Relaxed crystal structures

Sr2Al6O11 (Pnnm), relaxed in r2SCAN:
{"group": "Pnnm", "cell": {"a": 4.883, "b": 21.936, "c": 8.404}, "sites": [["Sr", "4g", 0.0392, 0.1545, 0], ["Sr", "4g", 0.3818, 0.6386, 0], ["Al", "2a", 0, 0, 0], ["Al", "2c", 0, 0.5, 0], ["Al", "4e", 0, 0, 0.3331], ["Al", "8h", 0.0085, 0.4256, 0.321], ["Al", "8h", 0.1191, 0.286, 0.2054], ["O", "4g", 0.062, 0.2966, 0], ["O", "4g", 0.3294, 0.4551, 0], ["O", "4g", 0.3267, 0.0558, 0], ["O", "8h", 0.0033, 0.6537, 0.3187], ["O", "8h", 0.0246, 0.7843, 0.2629], ["O", "8h", 0.1504, 0.9513, 0.163], ["O", "8h", 0.1773, 0.5482, 0.1583]]}

Al5O6(BO3) (Cmc21), relaxed in r2SCAN:
{"group": "Cmc2_1", "cell": {"a": 5.678, "b": 14.997, "c": 7.698}, "sites": [["Al", "4a", 0, 0.0563, 0.0001], ["Al", "4a", 0, 0.2031, 0.3508], ["Al", "4a", 0, 0.2444, 0], ["Al", "8b", 0.248, 0.116, 0.6844], ["B", "4a", 0, 0.4847, 0.4623], ["O", "4a", 0, 0.0456, 0.6115], ["O", "4a", 0, 0.1478, 0.1473], ["O", "4a", 0, 0.1695, 0.8161], ["O", "4a", 0, 0.3088, 0.2489], ["O", "4a", 0, 0.4536, 0.0911], ["O", "8b", 0.2104, 0.4523, 0.398], ["O", "8b", 0.2428, 0.1903, 0.4843]]}
